Relaxed surfaces of Ga3AsS3 (R3m)

Miller indices refer to the conventional cell with roughly a = 7.6 Å, c = 9.1 Å. A slab's termination, or an adsorbate's site, needn't be the most stable one. Unless it was free, the lattice is the bulk crystal's, which may come from another functional.

A (11-20) slab (4 As, 12 Ga and 12 S atoms), relaxed in r2SCAN:
28
Lattice="5.3303 0 0 -0.1728 7.4748 0 0 0 29.1691" pbc="T T F"
S 4.38 0.273 6.948
Ga 2.372 7.263 7.941
As 1.145 5.312 8.611
S 1.442 1.652 8.886
Ga 5.126 7.299 9.001
S 3.962 3.623 10.726
Ga 2.43 5.413 10.668
Ga 2.566 1.734 10.894
S 3.807 7.316 10.898
S 1.181 5.501 12.644
As 1.036 1.415 12.712
Ga -0.074 3.537 12.677
Ga 2.536 1.751 14.548
S 3.906 3.652 14.591
Ga 2.45 5.489 14.622
S 3.82 7.39 14.578
S 1.268 1.764 16.525
As 0.95 5.152 16.457
Ga -0.161 7.274 16.492
S 3.894 3.579 18.271
Ga 2.48 5.471 18.275
S 3.875 7.36 18.443
Ga 2.517 1.675 18.501
Ga 5.213 3.562 20.168
S 1.356 5.389 20.283
As 1.232 1.574 20.558
Ga 2.459 3.525 21.228
S 4.294 4.011 22.221

A (11-20) slab (8 As, 24 Ga and 24 S atoms), relaxed in r2SCAN with the first 28 atoms held:
56
Lattice="5.3303 0 0 -0.3457 14.9495 0 0 0 27.3083" pbc="T T F"
S 3.957 3.788 10.824
Ga 2.501 5.628 10.769
S 3.784 11.263 10.824
Ga 2.328 13.103 10.769
S 4.043 0.05 10.855
Ga 2.588 1.89 10.91
S 3.871 7.525 10.855
Ga 2.415 9.365 10.91
As 1.072 1.553 12.739
Ga -0.021 3.69 12.739
S 1.226 5.672 12.739
As 0.899 9.028 12.739
Ga -0.194 11.165 12.739
S 1.054 13.147 12.739
S 4.043 0.05 14.623
Ga 2.588 1.89 14.569
S 3.871 7.525 14.623
Ga 2.415 9.365 14.569
S 3.957 3.788 14.655
Ga 2.501 5.628 14.709
S 3.784 11.263 14.655
Ga 2.328 13.103 14.709
S 1.313 1.934 16.539
As 0.985 5.291 16.539
Ga -0.107 7.428 16.539
S 1.14 9.409 16.539
As 0.813 12.766 16.539
Ga -0.28 14.902 16.539
S 3.641 11.477 6.335
Ga 2.066 9.461 6.383
S 3.711 3.828 6.452
S 4.102 0.174 7.018
S 4.067 7.505 6.958
Ga 2.963 2.066 7.445
Ga 2.605 13.001 7.363
Ga 2.884 5.696 7.474
S 1.278 2.015 8.94
As 1.017 5.359 8.898
Ga -0.033 7.566 8.925
As 0.805 12.739 8.894
S 1.2 9.462 8.955
Ga -0.218 14.899 8.958
S 3.857 3.751 18.36
Ga 2.45 5.672 18.424
S 3.682 11.223 18.363
Ga 2.277 13.143 18.426
S 4.079 0.051 18.494
Ga 2.562 1.813 18.542
S 3.905 7.526 18.497
Ga 2.38 9.284 18.536
Ga 0.279 3.668 19.827
Ga 0.103 11.138 19.829
S 1.236 5.604 20.338
S 1.061 13.074 20.338
As 1.182 1.596 20.501
As 1.011 9.069 20.505

A (02-21) slab (4 As, 12 Ga and 12 S atoms), relaxed in r2SCAN with the first 8 atoms held:
28
Lattice="7.4768 0 0 -3.6152 6.5447 0 0 0 26.2005" pbc="T T F"
S 3.695 2.231 10.839
Ga -1.908 5.538 13.043
Ga -0.172 2.226 13.157
Ga 1.83 5.619 13.157
As 5.143 1.377 13.763
S 1.78 1.173 13.908
S -0.043 4.437 13.933
S 3.695 4.419 13.908
S -3.539 6.5 6.806
Ga 1.951 0.981 7.409
Ga 3.946 4.362 7.409
As 1.672 3.425 7.518
S -1.708 3.185 7.797
S 0.248 6.499 7.797
Ga 1.841 3.325 9.938
Ga 3.603 0.008 10.012
Ga 5.597 3.386 10.012
As -2.163 5.688 10.693
S -0.02 2.203 10.856
S 1.924 5.497 10.856
Ga 5.466 1.187 16.1
Ga 1.629 1.279 16.177
Ga 3.53 4.5 16.177
S 7.312 0.097 17.114
S 3.555 0.241 17.192
S 5.369 3.316 17.192
As 1.526 3.511 17.242
Ga 3.465 2.367 18.108

A (01-12) slab (4 As, 12 Ga and 12 S atoms), relaxed in r2SCAN with the first 11 atoms held:
28
Lattice="5.3303 0 0 0 7.599 0 0 0 27.3866" pbc="T T F"
Ga 2.501 1.97 11.044
Ga 2.501 5.629 11.044
S 1.226 0 11.088
Ga 5.223 3.799 12.844
S 3.871 1.884 12.942
S 3.871 5.715 12.942
As 0.899 0 14.445
Ga 2.415 1.83 14.782
S 1.14 3.799 14.826
Ga 2.415 5.769 14.782
Ga 5.137 0 16.582
S 1.79 3.799 6.609
As 1.051 0 6.897
Ga 2.295 1.916 7.661
Ga 2.295 5.683 7.661
Ga 5.308 0 9.115
S 3.975 1.925 9.188
S 3.975 5.674 9.188
As 1.001 3.799 10.634
S 3.79 1.911 16.611
S 3.79 5.688 16.611
As 0.951 3.799 18.13
S 1.015 0 18.56
Ga 2.355 1.905 18.571
Ga 2.355 5.694 18.571
Ga 4.622 3.799 19.828
S 3.705 1.853 20.342
S 3.705 5.746 20.342

A (10-14) slab (5 As, 15 Ga and 15 S atoms), relaxed in r2SCAN with the first 14 atoms held:
35
Lattice="7.599 0 0 0 9.282 0 0 0 24.0268" pbc="T T F"
Ga 1.97 6.233 10.537
Ga 5.629 6.233 10.537
S 1.915 8.578 10.618
S 5.684 8.578 10.618
As 0 2.545 11.262
Ga 0 0.176 11.649
S 3.799 2.381 11.682
Ga 1.83 3.172 12.683
Ga 5.769 3.172 12.683
S 1.884 5.517 12.764
S 5.715 5.517 12.764
As 3.799 8.766 13.409
Ga 3.799 6.397 13.796
S 0 8.602 13.829
As 0 8.755 6.809
S 3.799 8.957 6.768
Ga 1.987 0.745 7.439
Ga 5.612 0.745 7.439
S 1.83 2.658 8.45
S 5.769 2.658 8.45
As 3.799 5.686 9.1
Ga 0 8.052 9.085
Ga 3.799 3.273 9.317
S 0 5.731 9.448
Ga 1.95 0.074 14.85
Ga 5.649 0.074 14.85
S 1.961 2.48 14.999
S 5.638 2.48 14.999
Ga 0 3.344 15.619
S 3.799 5.467 16.004
Ga 1.843 6.58 16.612
Ga 5.756 6.58 16.612
S 1.864 8.699 17.03
S 5.735 8.699 17.03
As 0 5.137 17.193
